Relaxed structures from a DFT study of a vacancy of O at the 180° domain wall on (010) in polar orthorhombic (Pca21) HfO2

They can include metastable forms and reference structures, such as a clean host or a free molecule. Learned potentials proposed many of the starting structures, and made any amorphous part.

The defect with the wall at one place (Hf112O223), relaxed in r2SCAN+rVV10:
335
Lattice="10.0866 5.2312 0 0 10.4624 0 0.0001 0.0002 35.0619" pbc="T T T"
O 1.249 1.249 0.229
O 1.249 6.48 0.229
O 6.292 6.48 0.229
O 3.771 6.6 0.229
O 8.814 6.6 0.229
O 6.292 11.712 0.229
O 3.771 11.831 0.229
O 8.814 11.831 0.229
Hf 0.026 2.797 1.156
Hf 5.07 2.797 1.156
Hf 2.548 5.052 1.156
Hf 7.591 5.052 1.156
Hf 0.026 8.028 1.156
Hf 5.07 8.028 1.156
Hf 2.548 10.283 1.156
Hf 7.591 10.283 1.156
O 1.9 3.282 2.114
O 4.421 4.566 2.114
O 1.9 8.514 2.114
O 6.943 8.513 2.114
O 4.421 9.798 2.113
O 9.464 9.798 2.114
O 6.943 13.744 2.113
O 9.465 15.029 2.113
O 1.908 5.9 2.887
O 6.952 5.9 2.887
O 4.43 7.18 2.887
O 9.473 7.18 2.887
O 1.908 11.131 2.887
O 6.951 11.131 2.887
O 4.43 12.411 2.887
O 9.473 12.411 2.887
Hf 0.045 0.176 3.844
Hf 2.566 2.441 3.844
Hf 0.045 5.408 3.844
Hf 5.088 5.408 3.844
Hf 2.566 7.672 3.844
Hf 7.61 7.672 3.844
Hf 5.088 10.639 3.844
Hf 7.61 12.903 3.844
O 3.824 3.855 4.793
O 1.303 3.994 4.793
O 6.346 3.994 4.792
O 3.824 9.086 4.793
O 8.868 9.086 4.793
O 1.303 9.225 4.793
O 6.346 9.225 4.793
O 8.868 14.317 4.792
O 1.303 1.378 5.22
O 3.824 6.47 5.22
O 8.868 6.47 5.22
O 1.303 6.61 5.22
O 6.346 6.609 5.22
O 3.825 11.701 5.22
O 8.868 11.701 5.22
O 6.346 11.841 5.22
Hf 0.044 2.792 6.168
Hf 5.088 2.792 6.168
Hf 2.566 5.056 6.168
Hf 7.609 5.056 6.168
Hf 0.044 8.023 6.168
Hf 5.088 8.023 6.168
Hf 2.566 10.287 6.168
Hf 7.609 10.287 6.168
O 1.908 3.285 7.126
O 4.429 4.564 7.125
O 1.907 8.516 7.126
O 6.951 8.515 7.126
O 4.429 9.795 7.126
O 9.472 9.794 7.126
O 6.951 13.746 7.125
O 9.472 15.026 7.126
O 1.899 5.897 7.899
O 6.942 5.897 7.899
O 4.42 7.182 7.899
O 9.464 7.181 7.899
O 1.899 11.129 7.899
O 6.942 11.128 7.899
O 4.42 12.413 7.899
O 9.464 12.413 7.899
Hf 0.026 0.18 8.857
Hf 2.547 2.436 8.856
Hf 0.025 5.411 8.856
Hf 5.069 5.412 8.855
Hf 2.547 7.667 8.856
Hf 7.591 7.667 8.856
Hf 5.069 10.643 8.857
Hf 7.591 12.898 8.856
O 1.247 3.864 9.784
O 6.291 3.864 9.782
O 3.769 3.984 9.783
O 1.247 9.095 9.785
O 6.291 9.095 9.784
O 3.769 9.215 9.784
O 8.813 9.214 9.785
O 8.813 14.446 9.783
O 1.277 1.367 10.237
O 3.799 6.481 10.236
O 8.842 6.48 10.236
O 1.277 6.598 10.238
O 6.321 6.599 10.235
O 3.799 11.711 10.237
O 8.842 11.71 10.237
O 6.321 11.83 10.236
Hf 5.022 2.796 11.162
Hf 2.5 5.053 11.163
Hf 7.543 5.052 11.162
Hf 5.021 8.027 11.163
Hf 10.064 8.027 11.164
Hf 2.499 10.283 11.164
Hf 7.542 10.282 11.164
Hf 10.064 13.257 11.165
O 3.151 3.284 12.123
O 0.632 4.562 12.125
O 5.671 4.566 12.12
O 3.15 8.516 12.126
O 8.195 8.514 12.126
O 0.627 9.794 12.124
O 5.67 9.797 12.122
O 8.191 13.743 12.12
O 0.618 1.945 12.894
O 3.139 5.905 12.891
O 8.184 5.9 12.893
O 0.616 7.178 12.897
O 5.665 7.179 12.89
O 3.133 11.133 12.894
O 8.183 11.128 12.894
O 5.659 12.409 12.891
Hf 2.476 2.447 13.849
Hf 4.999 5.41 13.846
Hf 10.04 5.407 13.85
Hf 7.52 12.901 13.847
Hf 2.476 7.677 13.854
Hf 7.524 7.673 13.855
Hf 4.995 10.635 13.851
Hf 10.044 10.631 13.853
O 1.217 3.844 14.814
O 6.263 3.848 14.801
O 3.742 4.002 14.8
O 1.217 9.084 14.812
O 6.263 9.079 14.806
O 3.736 9.238 14.811
O 8.79 9.225 14.815
O 8.783 14.457 14.8
O 1.21 1.243 15.237
O 1.217 6.454 15.228
O 6.261 6.463 15.22
O 3.74 6.62 15.221
O 8.784 6.611 15.228
O 6.263 11.691 15.221
O 8.786 11.847 15.223
O 3.737 11.852 15.221
Hf 5.006 2.785 16.174
Hf 2.488 5.054 16.176
Hf 7.52 5.058 16.17
Hf 4.998 8.023 16.181
Hf 10.059 7.996 16.203
Hf 2.473 10.312 16.193
Hf 7.527 10.287 16.177
Hf 10.044 13.249 16.173
O 3.163 3.291 17.14
O 0.664 4.492 17.185
O 5.683 4.544 17.151
O 3.159 8.541 17.157
O 8.222 8.528 17.152
O 0.633 9.805 17.155
O 5.691 9.778 17.157
O 8.213 13.764 17.154
O 3.17 5.916 17.881
O 8.201 5.906 17.885
O 0.646 7.155 17.874
O 5.695 7.165 17.881
O 8.217 11.144 17.881
O 3.173 11.152 17.895
O 5.692 12.393 17.883
Hf 10.03 5.406 18.849
Hf 2.488 2.445 18.852
Hf 5.011 5.409 18.861
Hf 2.484 7.675 18.863
Hf 7.549 7.675 18.861
Hf 5.013 10.634 18.868
Hf 10.049 10.632 18.867
Hf 7.527 12.907 18.862
O 1.224 3.838 19.821
O 6.266 3.845 19.82
O 3.748 4.014 19.823
O 1.222 9.067 19.821
O 6.272 9.075 19.821
O 3.746 9.238 19.82
O 8.788 9.242 19.83
O 8.783 14.466 19.824
O 1.22 1.228 20.158
O 1.223 6.455 20.228
O 6.268 6.461 20.231
O 3.745 6.625 20.229
O 8.784 6.612 20.247
O 6.268 11.692 20.232
O 3.743 11.85 20.242
O 8.789 11.852 20.23
Hf 5.005 2.79 21.191
Hf 2.487 5.061 21.192
Hf 7.526 5.061 21.196
Hf 5.009 8.02 21.189
Hf 10.049 8.021 21.179
Hf 2.481 10.296 21.18
Hf 7.527 10.294 21.197
Hf 10.05 13.251 21.19
O 3.173 3.306 22.171
O 0.65 4.545 22.169
O 5.693 4.546 22.174
O 3.17 8.541 22.167
O 8.22 8.536 22.174
O 0.645 9.785 22.16
O 5.696 9.776 22.172
O 8.218 13.766 22.175
O 0.66 1.922 22.874
O 3.173 5.922 22.895
O 8.21 5.918 22.904
O 0.651 7.163 22.895
O 5.691 7.164 22.898
O 3.169 11.148 22.895
O 8.215 11.152 22.9
O 5.692 12.393 22.897
Hf 2.484 2.445 23.872
Hf 5.006 5.405 23.878
Hf 10.047 5.404 23.872
Hf 2.486 7.68 23.873
Hf 7.526 7.679 23.877
Hf 5.003 10.636 23.875
Hf 10.05 10.635 23.875
Hf 7.526 12.91 23.879
O 1.221 3.842 24.835
O 6.265 3.844 24.84
O 3.743 4.007 24.838
O 1.221 9.076 24.834
O 6.264 9.076 24.839
O 3.743 9.239 24.839
O 8.787 9.24 24.84
O 8.788 14.47 24.84
O 1.219 1.229 25.24
O 1.222 6.46 25.245
O 6.265 6.461 25.249
O 3.743 6.623 25.246
O 8.788 6.624 25.246
O 6.263 11.691 25.247
O 3.742 11.854 25.245
O 8.787 11.854 25.248
Hf 5.004 2.789 26.209
Hf 2.483 5.063 26.207
Hf 7.527 5.063 26.209
Hf 5.004 8.02 26.209
Hf 10.048 8.02 26.208
Hf 2.482 10.294 26.207
Hf 7.526 10.294 26.209
Hf 10.049 13.251 26.207
O 3.167 3.303 27.186
O 0.646 4.549 27.185
O 5.69 4.548 27.187
O 3.166 8.535 27.186
O 8.211 8.534 27.187
O 0.646 9.78 27.185
O 5.689 9.779 27.188
O 8.212 13.765 27.187
O 0.649 1.931 27.914
O 3.169 5.919 27.915
O 8.213 5.919 27.916
O 0.647 7.163 27.915
O 5.69 7.164 27.917
O 3.169 11.15 27.915
O 8.212 11.15 27.917
O 5.69 12.395 27.916
Hf 2.485 2.446 28.894
Hf 5.006 5.405 28.895
Hf 10.049 5.405 28.894
Hf 2.485 7.677 28.894
Hf 7.528 7.678 28.895
Hf 5.006 10.636 28.895
Hf 10.049 10.636 28.894
Hf 7.528 12.909 28.894
O 1.223 3.848 29.85
O 1.223 9.08 29.85
O 6.266 3.848 29.851
O 3.745 4.002 29.85
O 6.266 9.08 29.851
O 3.744 9.233 29.85
O 8.788 9.234 29.851
O 8.788 14.465 29.851
O 1.222 1.235 30.267
O 1.222 6.466 30.267
O 6.265 6.466 30.268
O 3.743 6.615 30.268
O 8.787 6.615 30.268
O 6.265 11.698 30.268
O 3.743 11.847 30.268
O 8.787 11.847 30.268
Hf 5.002 2.792 31.223
Hf 2.48 5.059 31.223
Hf 7.524 5.058 31.223
Hf 5.002 8.023 31.223
Hf 10.045 8.023 31.223
Hf 2.48 10.29 31.223
Hf 7.524 10.29 31.223
Hf 10.045 13.254 31.223
O 3.141 3.286 32.181
O 0.62 4.564 32.181
O 5.663 4.564 32.181
O 3.141 8.517 32.181
O 8.185 8.518 32.181
O 0.62 9.795 32.181
O 5.663 9.795 32.182
O 8.185 13.749 32.181
O 0.63 1.95 32.952
O 3.152 5.9 32.952
O 8.195 5.9 32.952
O 0.63 7.181 32.952
O 5.673 7.182 32.952
O 3.152 11.131 32.952
O 8.195 11.131 32.952
O 5.673 12.413 32.952
Hf 2.501 2.437 33.91
Hf 5.023 5.412 33.911
Hf 10.066 5.413 33.911
Hf 2.501 7.668 33.91
Hf 7.544 7.668 33.91
Hf 5.023 10.644 33.911
Hf 10.066 10.644 33.91
Hf 7.544 12.9 33.911
O 3.8 3.865 34.838
O 1.278 3.984 34.838
O 6.322 3.984 34.838
O 3.8 9.097 34.838
O 8.843 9.097 34.838
O 1.278 9.215 34.838
O 6.322 9.215 34.838
O 8.843 14.328 34.838

The defect with the wall at one place (Hf112O223), relaxed in r2SCAN+rVV10:
335
Lattice="10.0866 5.2312 0 0 10.4624 0 0.0001 0.0002 35.0619" pbc="T T T"
O 1.249 1.25 0.229
O 1.249 6.481 0.229
O 6.292 6.481 0.229
O 3.77 6.6 0.229
O 8.814 6.6 0.229
O 6.292 11.712 0.229
O 3.77 11.831 0.229
O 8.814 11.831 0.229
Hf 0.026 2.797 1.156
Hf 5.069 2.797 1.156
Hf 2.548 5.053 1.156
Hf 7.591 5.053 1.156
Hf 0.026 8.028 1.156
Hf 5.069 8.028 1.156
Hf 2.548 10.284 1.156
Hf 7.591 10.284 1.156
O 1.897 3.284 2.116
O 4.419 4.565 2.116
O 1.897 8.515 2.116
O 6.941 8.515 2.116
O 4.419 9.796 2.115
O 9.462 9.796 2.116
O 6.941 13.746 2.115
O 9.462 15.028 2.115
O 1.907 5.901 2.886
O 6.951 5.901 2.886
O 4.429 7.179 2.886
O 9.472 7.179 2.886
O 1.907 11.133 2.886
O 6.951 11.132 2.886
O 4.429 12.41 2.886
O 9.472 12.41 2.886
Hf 0.047 0.176 3.844
Hf 2.568 2.442 3.844
Hf 0.047 5.407 3.844
Hf 5.09 5.407 3.844
Hf 2.568 7.673 3.844
Hf 7.612 7.673 3.844
Hf 5.09 10.638 3.844
Hf 7.612 12.904 3.844
O 3.827 3.85 4.799
O 1.305 3.999 4.799
O 6.348 3.998 4.799
O 3.827 9.082 4.799
O 8.87 9.081 4.799
O 1.305 9.23 4.8
O 6.348 9.23 4.799
O 8.87 14.313 4.799
O 1.304 1.385 5.217
O 3.826 6.464 5.217
O 8.869 6.463 5.217
O 1.304 6.616 5.217
O 6.348 6.616 5.217
O 3.826 11.695 5.217
O 8.869 11.695 5.217
O 6.348 11.848 5.217
Hf 0.043 2.788 6.173
Hf 5.086 2.789 6.172
Hf 2.564 5.06 6.172
Hf 7.608 5.06 6.172
Hf 0.043 8.02 6.172
Hf 5.086 8.02 6.172
Hf 2.565 10.291 6.173
Hf 7.608 10.291 6.172
O 4.405 4.548 7.149
O 6.926 8.531 7.149
O 4.404 9.779 7.15
O 9.448 9.779 7.149
O 6.926 13.762 7.149
O 9.447 15.01 7.15
O 1.883 3.301 7.15
O 1.882 8.532 7.15
O 1.883 5.916 7.883
O 6.926 5.916 7.882
O 4.404 7.165 7.883
O 9.448 7.163 7.883
O 1.883 11.147 7.883
O 6.926 11.147 7.882
O 4.404 12.395 7.883
O 9.448 12.395 7.883
Hf 0.043 0.172 8.86
Hf 2.564 2.444 8.86
Hf 0.043 5.404 8.859
Hf 5.086 5.404 8.859
Hf 2.564 7.676 8.86
Hf 7.608 7.675 8.858
Hf 5.085 10.636 8.86
Hf 7.608 12.906 8.859
O 3.825 3.848 9.814
O 1.303 4 9.816
O 6.346 4 9.813
O 3.824 9.08 9.816
O 8.868 9.079 9.814
O 1.304 9.232 9.817
O 6.346 9.231 9.814
O 8.869 14.309 9.815
O 1.305 1.382 10.235
O 3.826 6.466 10.232
O 8.869 6.465 10.232
O 1.305 6.614 10.233
O 6.348 6.614 10.232
O 3.825 11.697 10.233
O 8.87 11.696 10.232
O 6.347 11.845 10.232
Hf 0.045 2.791 11.187
Hf 5.088 2.791 11.187
Hf 2.568 5.059 11.188
Hf 7.61 5.057 11.186
Hf 0.046 8.021 11.188
Hf 5.089 8.023 11.187
Hf 2.567 10.289 11.191
Hf 7.61 10.288 11.187
O 1.905 3.287 12.148
O 4.43 4.565 12.143
O 1.904 8.519 12.15
O 6.95 8.515 12.146
O 4.428 9.795 12.146
O 9.469 9.792 12.148
O 6.951 13.747 12.143
O 9.471 15.025 12.146
O 1.897 5.899 12.917
O 6.941 5.899 12.915
O 4.416 7.183 12.915
O 9.461 7.178 12.915
O 1.895 11.131 12.926
O 6.937 11.129 12.914
O 4.415 12.413 12.916
O 9.462 12.409 12.916
Hf 0.023 0.179 13.874
Hf 2.544 2.441 13.878
Hf 0.028 5.405 13.876
Hf 5.069 5.416 13.871
Hf 2.546 7.67 13.88
Hf 7.594 7.669 13.877
Hf 5.064 10.642 13.876
Hf 7.59 12.895 13.87
O 1.246 3.864 14.808
O 6.29 3.863 14.796
O 3.771 3.987 14.796
O 1.245 9.096 14.808
O 6.291 9.096 14.8
O 3.766 9.221 14.804
O 8.819 9.207 14.812
O 8.811 14.442 14.797
O 1.269 1.376 15.272
O 3.799 6.482 15.253
O 8.841 6.474 15.256
O 1.276 6.594 15.258
O 6.319 6.601 15.252
O 3.795 11.716 15.255
O 8.845 11.709 15.255
O 6.321 11.829 15.252
Hf 5.023 2.793 16.177
Hf 2.505 5.048 16.178
Hf 7.537 5.048 16.172
Hf 5.019 8.03 16.183
Hf 10.071 8.007 16.204
Hf 2.492 10.301 16.195
Hf 7.544 10.28 16.179
Hf 10.062 13.257 16.176
O 3.143 3.272 17.122
O 5.665 4.564 17.133
O 3.143 8.52 17.139
O 8.198 8.508 17.131
O 0.617 9.822 17.138
O 5.673 9.799 17.138
O 8.194 13.743 17.136
O 0.643 4.515 17.165
O 3.143 5.898 17.907
O 8.171 5.885 17.91
O 0.621 7.171 17.899
O 5.669 7.182 17.906
O 3.147 11.134 17.919
O 8.19 11.127 17.906
O 5.664 12.41 17.908
Hf 2.493 2.443 18.858
Hf 5.011 5.413 18.865
Hf 10.028 5.409 18.852
Hf 2.483 7.671 18.866
Hf 7.551 7.67 18.864
Hf 5.012 10.636 18.871
Hf 10.049 10.636 18.871
Hf 7.526 12.903 18.866
O 1.228 3.845 19.815
O 6.269 3.852 19.817
O 3.751 4.006 19.82
O 1.224 9.074 19.817
O 6.275 9.081 19.817
O 3.748 9.23 19.817
O 8.791 9.235 19.827
O 8.786 14.458 19.82
O 1.222 1.233 20.16
O 1.226 6.459 20.235
O 6.272 6.466 20.238
O 3.749 6.62 20.236
O 6.271 11.697 20.239
O 3.748 11.844 20.25
O 8.791 11.848 20.237
O 8.788 6.606 20.254
Hf 5.009 2.791 21.191
Hf 2.49 5.06 21.191
Hf 7.529 5.059 21.195
Hf 5.013 8.021 21.188
Hf 10.052 8.021 21.177
Hf 2.482 10.294 21.179
Hf 7.53 10.292 21.197
Hf 10.052 13.252 21.19
O 3.173 3.304 22.169
O 0.65 4.546 22.166
O 5.693 4.547 22.172
O 3.169 8.54 22.165
O 8.22 8.534 22.172
O 0.644 9.787 22.158
O 5.696 9.777 22.171
O 8.217 13.765 22.174
O 0.659 1.923 22.875
O 3.17 5.92 22.898
O 8.207 5.916 22.906
O 0.649 7.165 22.897
O 5.689 7.165 22.9
O 3.167 11.146 22.897
O 8.213 11.15 22.902
O 5.691 12.395 22.899
Hf 2.485 2.444 23.872
Hf 5.006 5.405 23.878
Hf 10.048 5.404 23.872
Hf 2.486 7.679 23.873
Hf 7.526 7.679 23.877
Hf 5.003 10.636 23.875
Hf 10.05 10.635 23.874
Hf 7.527 12.909 23.879
O 1.221 3.842 24.834
O 6.266 3.845 24.84
O 3.744 4.007 24.837
O 1.222 9.076 24.834
O 6.265 9.076 24.839
O 3.743 9.238 24.838
O 8.787 9.239 24.839
O 8.788 14.469 24.839
O 1.22 1.23 25.24
O 1.223 6.46 25.245
O 6.266 6.461 25.249
O 3.744 6.623 25.246
O 8.788 6.624 25.246
O 6.264 11.691 25.248
O 3.742 11.853 25.246
O 8.788 11.853 25.248
Hf 5.004 2.789 26.209
Hf 2.483 5.062 26.207
Hf 7.528 5.062 26.208
Hf 5.005 8.02 26.209
Hf 10.049 8.02 26.207
Hf 2.482 10.294 26.207
Hf 7.526 10.294 26.208
Hf 10.049 13.251 26.207
O 3.168 3.303 27.186
O 0.647 4.548 27.185
O 5.69 4.548 27.187
O 3.166 8.535 27.186
O 8.212 8.534 27.187
O 0.646 9.78 27.184
O 5.69 9.779 27.187
O 8.212 13.765 27.187
O 0.649 1.931 27.914
O 3.17 5.919 27.914
O 8.213 5.919 27.916
O 0.648 7.163 27.915
O 5.69 7.164 27.917
O 8.212 11.15 27.916
O 3.17 11.15 27.914
O 5.69 12.395 27.916
Hf 2.485 2.446 28.894
Hf 5.006 5.405 28.894
Hf 10.05 5.405 28.894
Hf 2.485 7.677 28.894
Hf 7.528 7.677 28.894
Hf 5.006 10.636 28.894
Hf 10.05 10.636 28.893
Hf 7.528 12.909 28.894
O 1.223 3.848 29.85
O 1.223 9.079 29.85
O 3.745 9.233 29.85
O 6.266 3.848 29.851
O 3.745 4.002 29.85
O 6.266 9.079 29.851
O 8.788 9.234 29.851
O 8.788 14.465 29.85
O 1.222 1.235 30.267
O 1.222 6.466 30.267
O 6.265 6.466 30.268
O 3.743 6.615 30.267
O 8.787 6.615 30.267
O 6.265 11.697 30.268
O 3.743 11.847 30.267
O 8.787 11.847 30.268
Hf 5.002 2.792 31.223
Hf 2.48 5.058 31.223
Hf 7.524 5.058 31.223
Hf 5.002 8.023 31.223
Hf 10.046 8.023 31.223
Hf 2.481 10.29 31.223
Hf 7.524 10.29 31.223
Hf 10.046 13.254 31.223
O 3.142 3.286 32.181
O 0.62 4.564 32.181
O 5.663 4.564 32.182
O 3.141 8.518 32.181
O 8.185 8.518 32.181
O 0.62 9.795 32.181
O 5.663 9.795 32.182
O 8.185 13.749 32.181
O 0.63 1.95 32.952
O 3.152 5.9 32.951
O 8.195 5.9 32.952
O 0.63 7.181 32.952
O 5.673 7.181 32.952
O 3.152 11.131 32.951
O 8.195 11.131 32.952
O 5.673 12.413 32.952
Hf 2.501 2.437 33.91
Hf 5.023 5.412 33.911
Hf 10.066 5.413 33.911
Hf 2.501 7.668 33.91
Hf 7.544 7.669 33.91
Hf 5.023 10.644 33.911
Hf 10.066 10.644 33.91
Hf 7.544 12.9 33.911
O 3.8 3.865 34.838
O 1.278 3.984 34.838
O 6.322 3.984 34.838
O 3.8 9.097 34.838
O 8.843 9.097 34.838
O 1.278 9.215 34.838
O 6.322 9.215 34.838
O 8.843 14.328 34.838
